Relaxed structures: P4/mmm TiAlN2(001) [rock salt (100)] on R-3m Sr2NI(0001)

10 cells of TiAlN2(001) on 6 of Sr2NI(0001), with [110] along [1-210]; the film is strained by +0.6% and −3.2% in the plane and +1.4% along its normal. The learned potential PET-MAD placed the film on the substrate, for up to three pairs of terminations. DFT then relaxed up to 6 Å on each side of the interface, with the rest of the substrate held and the rest of the film rigid, and the same atoms of each slab alone.

The interface (30 Al, 18 I, 78 N, 36 Sr and 30 Ti atoms), relaxed in r2SCAN+rVV10:
192
Lattice="-8.0054 0 0 -2.0014 -10.3994 0 0 0 50.4" pbc="T T F"
I -4.037 -9.261 6.946
I -6.038 -5.795 6.946
I -8.04 -2.328 6.946
Sr -4.062 -6.967 9.305
Sr -6.063 -3.501 9.305
Sr -0.059 -0.034 9.305
Sr -5.961 -10.375 9.376
Sr -7.962 -6.909 9.376
Sr -1.958 -3.442 9.376
N -1.984 -8.078 10.645
N -3.986 -4.611 10.645
N -5.987 -1.145 10.645
N -6.024 -8.097 10.688
N -8.026 -4.63 10.688
N -2.022 -1.164 10.688
Sr -8.019 -9.253 11.96
Sr -3.989 -9.236 11.986
Sr -5.991 -5.77 11.986
Sr -2.015 -5.787 11.96
Sr -7.992 -2.304 11.986
Sr -4.016 -2.32 11.96
I -8.005 -6.933 14.499
I -4.003 -6.933 14.499
I -6.004 -3.466 14.499
I -2.001 -3.466 14.499
I -4.003 0 14.499
I 0 0 14.499
Sr -6.004 -8.088 17.041
Sr -2.001 -8.088 17.041
Sr -8.005 -4.622 17.041
Sr -4.003 -4.622 17.041
Sr -6.004 -1.155 17.041
Sr -2.001 -1.155 17.041
N -8.005 -9.244 18.355
N -4.003 -9.244 18.355
N -6.004 -5.777 18.355
N -2.001 -5.777 18.355
N -8.005 -2.311 18.355
N -4.003 -2.311 18.355
Sr -8.005 -6.933 19.67
Sr -4.003 -6.933 19.67
Sr -6.004 -3.466 19.67
Sr -2.001 -3.466 19.67
Sr -4.003 0 19.67
Sr 0 0 19.67
I -6.004 -8.088 22.211
I -2.001 -8.088 22.211
I -8.005 -4.622 22.211
I -4.003 -4.622 22.211
I -6.004 -1.155 22.211
I -2.001 -1.155 22.211
Sr -8.009 -9.256 24.732
Sr -4.01 -9.25 24.733
Sr -1.996 -5.774 24.749
Sr -4.011 -2.311 24.74
Sr -6.01 -5.776 24.755
Sr -8.014 -2.327 24.766
N -4.013 -0.005 25.976
N -2.01 -10.387 26.094
N -8.02 -6.957 26.064
N -3.992 -6.936 26.067
N -6.001 -3.479 26.081
N -2.01 -3.465 26.067
Sr -6.017 -8.099 27.352
Sr -2.003 -8.069 27.369
Sr -3.994 -4.651 27.375
Sr -7.998 -4.638 27.422
Sr -6.026 -1.16 27.374
Sr -2.019 -1.155 27.358
I -6.037 -10.344 29.83
I -5.893 -5.863 29.823
I -8.106 -2.306 29.806
Ti -6.026 -9.96 32.841
Ti -6.027 -5.792 32.843
N -8.032 -9.952 32.89
N -4.019 -9.952 32.89
Ti -2.023 -9.946 32.925
Ti -8.027 -7.868 32.888
N -6.026 -7.874 32.884
Ti -4.025 -7.87 32.892
N -2.023 -7.872 32.892
N -8.03 -5.789 32.882
N -4.02 -5.792 32.902
Ti -2.02 -5.794 32.875
Ti -8.028 -3.696 32.875
N -6.024 -3.704 32.886
Ti -4.026 -3.717 32.91
N -2.024 -3.708 32.881
Ti -6.027 -1.63 32.912
N -4.024 -1.641 32.915
Ti -2.018 -1.633 32.91
N -8.026 -1.621 32.979
Al -6.027 -7.87 34.941
Al -8.022 -5.788 34.942
Al -4.029 -5.795 34.949
Al -8.017 -9.946 34.955
N -6.025 -9.946 34.955
Al -4.034 -9.947 34.955
N -2.023 -9.94 34.969
N -8.026 -7.869 34.954
N -4.026 -7.871 34.955
Al -2.022 -7.864 34.959
N -6.027 -5.791 34.953
N -2.021 -5.791 34.954
N -8.027 -3.721 34.956
Al -6.029 -3.723 34.951
N -4.023 -3.715 34.96
Al -2.019 -3.718 34.956
Al -8.026 -1.634 34.974
N -6.019 -1.631 34.967
Al -4.024 -1.624 34.959
N -2.029 -1.631 34.967
N -8.027 -9.95 37.076
Ti -6.026 -9.949 37.07
N -4.025 -9.95 37.076
Ti -2.023 -9.947 37.07
Ti -8.026 -7.869 37.068
N -6.026 -7.87 37.075
Ti -4.026 -7.871 37.068
N -2.023 -7.869 37.075
N -8.027 -5.792 37.076
Ti -6.026 -5.791 37.067
N -4.024 -5.792 37.073
Ti -2.022 -5.79 37.07
Ti -8.027 -3.716 37.069
N -6.026 -3.713 37.075
Ti -4.025 -3.713 37.069
N -2.023 -3.712 37.075
N -8.027 -1.632 37.073
Ti -6.024 -1.632 37.071
N -4.024 -1.631 37.078
Ti -2.025 -1.63 37.072
Al -8.027 -9.95 39.184
N -6.026 -9.95 39.184
Al -4.024 -9.95 39.184
N -2.023 -9.95 39.184
N -8.027 -7.87 39.184
Al -6.026 -7.87 39.184
N -4.024 -7.87 39.184
Al -2.023 -7.87 39.184
Al -8.027 -5.791 39.184
N -6.026 -5.791 39.184
Al -4.024 -5.791 39.184
N -2.023 -5.791 39.184
N -8.027 -3.711 39.184
Al -6.026 -3.711 39.184
N -4.024 -3.711 39.184
Al -2.023 -3.711 39.184
Al -8.027 -1.631 39.184
N -6.026 -1.631 39.184
Al -4.024 -1.631 39.184
N -2.023 -1.631 39.184
N -8.027 -9.951 41.285
Ti -6.025 -9.952 41.289
N -4.024 -9.951 41.285
Ti -2.023 -9.952 41.289
Ti -8.027 -7.872 41.289
N -6.026 -7.871 41.285
Ti -4.024 -7.872 41.289
N -2.023 -7.871 41.285
N -8.027 -5.792 41.285
Ti -6.025 -5.793 41.289
N -4.024 -5.792 41.285
Ti -2.023 -5.793 41.289
Ti -8.027 -3.713 41.289
N -6.026 -3.712 41.285
Ti -4.024 -3.713 41.289
N -2.023 -3.712 41.285
N -8.027 -1.632 41.285
Ti -6.025 -1.633 41.289
N -4.024 -1.632 41.285
Ti -2.023 -1.633 41.289
Al -8.027 -9.949 43.385
Al -4.025 -9.949 43.385
Al -6.026 -7.869 43.385
Al -2.023 -7.869 43.385
Al -8.027 -5.789 43.385
Al -4.025 -5.789 43.385
Al -6.026 -3.709 43.385
Al -2.023 -3.709 43.385
Al -8.027 -1.629 43.385
Al -4.025 -1.629 43.385
N -6.029 -9.951 43.472
N -2.026 -9.951 43.472
N -8.03 -7.871 43.472
N -4.028 -7.871 43.472
N -6.029 -5.791 43.472
N -2.026 -5.791 43.472
N -8.03 -3.712 43.472
N -4.028 -3.712 43.472
N -6.029 -1.632 43.472
N -2.026 -1.632 43.472

The strained slab of P4/mmm TiAlN2(001) [rock salt (100)] alone (30 Al, 60 N and 30 Ti atoms), relaxed in r2SCAN+rVV10:
120
Lattice="-8.0054 0 0 -2.0014 -10.3994 0 0 0 24" pbc="T T F"
N -8.029 -9.953 6.673
Ti -6.028 -9.953 6.731
N -4.026 -9.953 6.673
Ti -2.025 -9.953 6.731
Ti -8.029 -7.873 6.731
N -6.028 -7.873 6.673
Ti -4.026 -7.873 6.731
N -2.025 -7.873 6.673
N -8.029 -5.793 6.673
Ti -6.028 -5.793 6.731
N -4.026 -5.793 6.673
Ti -2.025 -5.793 6.731
Ti -8.029 -3.713 6.731
N -6.028 -3.713 6.672
Ti -4.026 -3.713 6.731
N -2.025 -3.713 6.673
N -8.029 -1.633 6.673
Ti -6.028 -1.633 6.731
N -4.026 -1.633 6.673
Ti -2.025 -1.633 6.731
Al -8.029 -9.952 8.784
N -6.027 -9.953 8.771
Al -4.026 -9.952 8.784
N -2.025 -9.953 8.771
N -8.029 -7.872 8.771
Al -6.028 -7.873 8.784
N -4.027 -7.872 8.771
Al -2.025 -7.872 8.784
Al -8.029 -5.793 8.785
N -6.027 -5.793 8.771
Al -4.026 -5.793 8.784
N -2.024 -5.793 8.771
N -8.03 -3.713 8.771
Al -6.028 -3.713 8.784
N -4.026 -3.713 8.771
Al -2.025 -3.713 8.784
Al -8.029 -1.633 8.784
N -6.028 -1.633 8.771
Al -4.026 -1.633 8.784
N -2.025 -1.633 8.771
N -8.029 -9.952 10.883
Ti -6.027 -9.952 10.89
N -4.026 -9.952 10.883
Ti -2.025 -9.952 10.89
Ti -8.029 -7.872 10.89
N -6.027 -7.872 10.883
Ti -4.026 -7.872 10.89
N -2.025 -7.872 10.883
N -8.029 -5.793 10.883
Ti -6.027 -5.793 10.89
N -4.026 -5.793 10.883
Ti -2.025 -5.793 10.89
Ti -8.029 -3.713 10.89
N -6.027 -3.713 10.883
Ti -4.026 -3.713 10.89
N -2.025 -3.713 10.883
N -8.029 -1.633 10.883
Ti -6.027 -1.633 10.89
N -4.026 -1.633 10.883
Ti -2.025 -1.633 10.89
Al -8.028 -9.952 12.999
N -6.027 -9.952 12.999
Al -4.026 -9.952 12.999
N -2.024 -9.952 12.999
N -8.028 -7.872 12.999
Al -6.027 -7.872 12.999
N -4.026 -7.872 12.999
Al -2.024 -7.872 12.999
Al -8.028 -5.792 12.999
N -6.027 -5.792 12.999
Al -4.026 -5.792 12.999
N -2.024 -5.792 12.999
N -8.028 -3.712 12.999
Al -6.027 -3.712 12.999
N -4.026 -3.712 12.999
Al -2.024 -3.712 12.999
Al -8.028 -1.633 12.999
N -6.027 -1.633 12.999
Al -4.026 -1.633 12.999
N -2.024 -1.633 12.999
N -8.028 -9.953 15.1
Ti -6.027 -9.954 15.103
N -4.026 -9.953 15.1
Ti -2.024 -9.954 15.103
Ti -8.028 -7.874 15.103
N -6.027 -7.873 15.1
Ti -4.025 -7.874 15.103
N -2.024 -7.873 15.1
N -8.028 -5.793 15.1
Ti -6.027 -5.794 15.103
N -4.026 -5.793 15.1
Ti -2.024 -5.794 15.103
Ti -8.028 -3.714 15.103
N -6.027 -3.713 15.1
Ti -4.025 -3.714 15.103
N -2.024 -3.713 15.1
N -8.028 -1.634 15.1
Ti -6.027 -1.635 15.103
N -4.026 -1.634 15.1
Ti -2.024 -1.635 15.103
Al -8.029 -9.95 17.2
Al -4.026 -9.95 17.2
Al -6.027 -7.87 17.2
Al -2.025 -7.87 17.2
Al -8.029 -5.791 17.2
Al -4.026 -5.791 17.2
Al -6.027 -3.711 17.2
Al -2.025 -3.711 17.2
Al -8.029 -1.631 17.2
Al -4.026 -1.631 17.2
N -6.03 -9.953 17.286
N -2.028 -9.953 17.286
N -8.032 -7.873 17.286
N -4.029 -7.873 17.286
N -6.03 -5.793 17.286
N -2.028 -5.793 17.286
N -8.032 -3.713 17.286
N -4.029 -3.713 17.286
N -6.03 -1.633 17.286
N -2.028 -1.633 17.286

The interface (30 Al, 18 I, 78 N, 36 Sr and 30 Ti atoms), relaxed in r2SCAN+rVV10:
192
Lattice="-8.0054 0 0 -2.0014 -10.3994 0 0 0 50.4" pbc="T T F"
I -4.037 -9.261 6.957
I -6.038 -5.795 6.957
I -8.04 -2.328 6.957
Sr -4.062 -6.967 9.315
Sr -6.063 -3.501 9.315
Sr -0.059 -0.034 9.315
Sr -5.961 -10.375 9.386
Sr -7.962 -6.909 9.386
Sr -1.958 -3.442 9.386
N -6.024 -8.097 10.699
N -1.984 -8.078 10.655
N -8.026 -4.63 10.699
N -3.986 -4.611 10.655
N -2.022 -1.164 10.699
N -5.987 -1.145 10.655
Sr -8.019 -9.253 11.97
Sr -3.989 -9.236 11.996
Sr -5.991 -5.77 11.996
Sr -2.015 -5.787 11.97
Sr -7.992 -2.304 11.996
Sr -4.016 -2.32 11.97
I -8.005 -6.933 14.51
I -4.003 -6.933 14.51
I -6.004 -3.466 14.51
I -2.001 -3.466 14.51
I -4.003 0 14.51
I 0 0 14.51
Sr -6.004 -8.088 17.051
Sr -2.001 -8.088 17.051
Sr -8.005 -4.622 17.051
Sr -4.003 -4.622 17.051
Sr -6.004 -1.155 17.051
Sr -2.001 -1.155 17.051
N -8.005 -9.244 18.366
N -4.003 -9.244 18.366
N -6.004 -5.777 18.366
N -2.001 -5.777 18.366
N -8.005 -2.311 18.366
N -4.003 -2.311 18.366
Sr -8.005 -6.933 19.68
Sr -4.003 -6.933 19.68
Sr -6.004 -3.466 19.68
Sr -2.001 -3.466 19.68
Sr -4.003 0 19.68
Sr 0 0 19.68
I -6.004 -8.088 22.221
I -2.001 -8.088 22.221
I -8.005 -4.622 22.221
I -4.003 -4.622 22.221
I -6.004 -1.155 22.221
I -2.001 -1.155 22.221
Sr -2.003 -5.777 24.727
Sr -8.011 -2.317 24.72
Sr -4 -2.322 24.722
Sr -7.99 -9.237 24.756
Sr -4.005 -9.248 24.754
Sr -6.005 -5.79 24.764
N -2.007 -3.468 25.946
N -3.987 -6.953 26.063
N -8.009 -6.936 26.058
N -6.005 -3.436 26.073
N -7.983 -0.006 26.066
N -4.018 -0.027 26.077
Sr -8.021 -4.618 27.338
Sr -6.006 -1.154 27.341
Sr -2.005 -1.174 27.347
Sr -5.965 -8.086 27.422
Sr -1.997 -8.11 27.355
Sr -4.006 -4.619 27.36
I -6.079 -5.703 29.709
I -3.842 -9.355 29.802
I -1.997 -3.425 29.807
N -5.912 -9.43 32.91
Al -3.902 -9.431 32.891
N -1.892 -9.428 32.913
N -7.902 -7.345 32.91
N -3.904 -7.341 32.915
N -1.9 -5.284 32.922
N -7.895 -3.202 32.912
N -3.913 -3.201 32.919
Al -1.901 -3.199 32.887
N -5.903 -1.117 32.898
N -1.9 -1.118 32.901
Al -7.904 -9.429 32.987
Al -5.903 -7.347 32.988
Al -1.9 -7.347 33
Al -7.901 -5.275 32.999
N -5.902 -5.27 32.975
Al -3.904 -5.277 33.006
Al -5.903 -3.202 33.005
Al -7.903 -1.117 32.991
Al -3.903 -1.116 32.991
N -7.904 -9.434 35.078
Ti -5.895 -9.433 35.068
N -3.901 -9.436 35.074
Ti -1.907 -9.434 35.068
Ti -7.904 -7.356 35.082
N -5.903 -7.355 35.085
Ti -3.902 -7.365 35.075
N -1.9 -7.353 35.08
N -7.905 -5.274 35.09
Ti -5.903 -5.274 35.089
N -3.9 -5.276 35.091
Ti -1.899 -5.264 35.076
Ti -7.914 -3.194 35.074
N -5.903 -3.192 35.091
Ti -3.893 -3.192 35.074
N -1.9 -3.192 35.08
N -7.904 -1.114 35.069
Ti -5.903 -1.112 35.078
N -3.902 -1.114 35.07
Ti -1.9 -1.116 35.061
Al -7.904 -9.435 37.191
N -5.903 -9.436 37.204
Al -3.901 -9.437 37.193
N -1.9 -9.436 37.204
N -7.905 -7.356 37.208
Al -5.902 -7.357 37.196
N -3.901 -7.356 37.207
Al -1.901 -7.355 37.193
Al -7.905 -5.273 37.197
N -5.903 -5.275 37.214
Al -3.9 -5.274 37.195
N -1.9 -5.274 37.208
N -7.905 -3.191 37.207
Al -5.903 -3.192 37.192
N -3.901 -3.191 37.207
Al -1.9 -3.191 37.195
Al -7.906 -1.114 37.193
N -5.903 -1.113 37.204
Al -3.9 -1.113 37.193
N -1.9 -1.113 37.203
N -7.904 -9.434 39.318
Ti -5.903 -9.434 39.318
N -3.901 -9.434 39.318
Ti -1.9 -9.434 39.318
Ti -7.904 -7.354 39.318
N -5.903 -7.354 39.318
Ti -3.901 -7.354 39.318
N -1.9 -7.354 39.318
N -7.904 -5.274 39.318
Ti -5.903 -5.274 39.318
N -3.901 -5.274 39.318
Ti -1.9 -5.274 39.318
Ti -7.904 -3.194 39.318
N -5.903 -3.194 39.318
Ti -3.901 -3.194 39.318
N -1.9 -3.194 39.318
N -7.904 -1.114 39.318
Ti -5.903 -1.114 39.318
N -3.901 -1.114 39.318
Ti -1.9 -1.114 39.318
Al -7.904 -9.433 41.416
N -5.904 -9.433 41.415
Al -3.901 -9.433 41.416
N -1.901 -9.433 41.415
N -7.905 -7.353 41.415
Al -5.903 -7.353 41.416
N -3.902 -7.353 41.415
Al -1.9 -7.353 41.416
Al -7.904 -5.273 41.416
N -5.904 -5.274 41.415
Al -3.901 -5.273 41.416
N -1.901 -5.274 41.415
N -7.905 -3.194 41.415
Al -5.903 -3.193 41.416
N -3.902 -3.194 41.415
Al -1.9 -3.193 41.416
Al -7.904 -1.114 41.416
N -5.904 -1.114 41.415
Al -3.901 -1.114 41.416
N -1.901 -1.114 41.415
Ti -5.904 -9.435 43.44
Ti -1.902 -9.435 43.44
Ti -7.906 -7.355 43.44
Ti -3.903 -7.355 43.44
Ti -5.904 -5.275 43.44
Ti -1.902 -5.275 43.44
Ti -7.906 -3.195 43.44
Ti -3.903 -3.195 43.44
Ti -5.904 -1.115 43.44
Ti -1.902 -1.115 43.44
N -7.905 -9.434 43.5
N -3.902 -9.434 43.5
N -5.904 -7.354 43.5
N -1.901 -7.354 43.5
N -7.905 -5.274 43.5
N -3.902 -5.274 43.5
N -5.904 -3.194 43.5
N -1.901 -3.194 43.5
N -7.905 -1.115 43.5
N -3.902 -1.115 43.5

The strained slab of P4/mmm TiAlN2(001) [rock salt (100)] alone (30 Al, 60 N and 30 Ti atoms), relaxed in r2SCAN+rVV10:
120
Lattice="-8.0054 0 0 -2.0014 -10.3994 0 0 0 24" pbc="T T F"
N -5.9 -9.436 6.685
N -1.897 -9.436 6.685
N -7.902 -7.356 6.685
N -3.899 -7.356 6.685
N -5.9 -5.276 6.685
N -1.898 -5.276 6.685
N -7.901 -3.196 6.685
N -3.899 -3.196 6.685
N -5.901 -1.117 6.685
N -1.898 -1.117 6.685
Al -7.902 -9.436 6.789
Al -3.899 -9.436 6.789
Al -5.9 -7.356 6.789
Al -1.897 -7.356 6.789
Al -7.902 -5.276 6.789
Al -3.899 -5.276 6.789
Al -5.9 -3.196 6.789
Al -1.897 -3.196 6.789
Al -7.902 -1.116 6.789
Al -3.899 -1.117 6.789
N -7.902 -9.436 8.863
Ti -5.9 -9.436 8.868
N -3.899 -9.436 8.863
Ti -1.897 -9.436 8.868
Ti -7.901 -7.356 8.868
N -5.9 -7.356 8.863
Ti -3.899 -7.356 8.868
N -1.897 -7.356 8.863
N -7.902 -5.276 8.863
Ti -5.9 -5.276 8.868
N -3.899 -5.276 8.863
Ti -1.897 -5.276 8.868
Ti -7.901 -3.196 8.868
N -5.9 -3.196 8.863
Ti -3.899 -3.196 8.868
N -1.897 -3.196 8.863
N -7.901 -1.117 8.863
Ti -5.9 -1.117 8.868
N -3.899 -1.117 8.863
Ti -1.897 -1.117 8.868
Al -7.901 -9.436 10.983
N -5.9 -9.436 10.991
Al -3.899 -9.436 10.983
N -1.897 -9.436 10.991
N -7.901 -7.356 10.991
Al -5.9 -7.356 10.983
N -3.899 -7.356 10.991
Al -1.897 -7.356 10.983
Al -7.901 -5.276 10.983
N -5.9 -5.276 10.991
Al -3.899 -5.276 10.983
N -1.897 -5.276 10.991
N -7.901 -3.196 10.991
Al -5.9 -3.196 10.983
N -3.899 -3.196 10.991
Al -1.897 -3.196 10.983
Al -7.901 -1.117 10.983
N -5.9 -1.117 10.991
Al -3.899 -1.117 10.983
N -1.897 -1.117 10.991
N -7.901 -9.436 13.102
Ti -5.9 -9.436 13.102
N -3.898 -9.436 13.102
Ti -1.897 -9.436 13.102
Ti -7.901 -7.356 13.102
N -5.9 -7.356 13.102
Ti -3.898 -7.356 13.102
N -1.897 -7.356 13.102
N -7.901 -5.276 13.102
Ti -5.9 -5.276 13.102
N -3.898 -5.276 13.102
Ti -1.897 -5.276 13.102
Ti -7.901 -3.196 13.102
N -5.9 -3.196 13.102
Ti -3.898 -3.196 13.102
N -1.897 -3.196 13.102
N -7.901 -1.117 13.102
Ti -5.9 -1.117 13.102
N -3.898 -1.117 13.102
Ti -1.897 -1.117 13.102
Al -7.901 -9.435 15.199
N -5.901 -9.435 15.199
Al -3.898 -9.435 15.199
N -1.898 -9.435 15.199
N -7.902 -7.356 15.199
Al -5.9 -7.355 15.199
N -3.899 -7.356 15.199
Al -1.897 -7.355 15.199
Al -7.901 -5.276 15.199
N -5.901 -5.276 15.199
Al -3.898 -5.276 15.199
N -1.898 -5.276 15.199
N -7.902 -3.196 15.199
Al -5.9 -3.196 15.199
N -3.899 -3.196 15.199
Al -1.897 -3.196 15.199
Al -7.901 -1.116 15.199
N -5.901 -1.116 15.199
Al -3.898 -1.116 15.199
N -1.898 -1.116 15.199
Ti -5.901 -9.437 17.224
Ti -1.899 -9.437 17.224
Ti -7.903 -7.357 17.224
Ti -3.9 -7.357 17.224
Ti -5.901 -5.277 17.224
Ti -1.899 -5.277 17.224
Ti -7.903 -3.197 17.224
Ti -3.9 -3.197 17.224
Ti -5.901 -1.118 17.224
Ti -1.899 -1.118 17.224
N -7.902 -9.436 17.284
N -3.899 -9.436 17.284
N -5.901 -7.356 17.284
N -1.898 -7.356 17.284
N -7.902 -5.277 17.284
N -3.899 -5.277 17.284
N -5.901 -3.197 17.284
N -1.898 -3.197 17.284
N -7.902 -1.117 17.284
N -3.899 -1.117 17.284
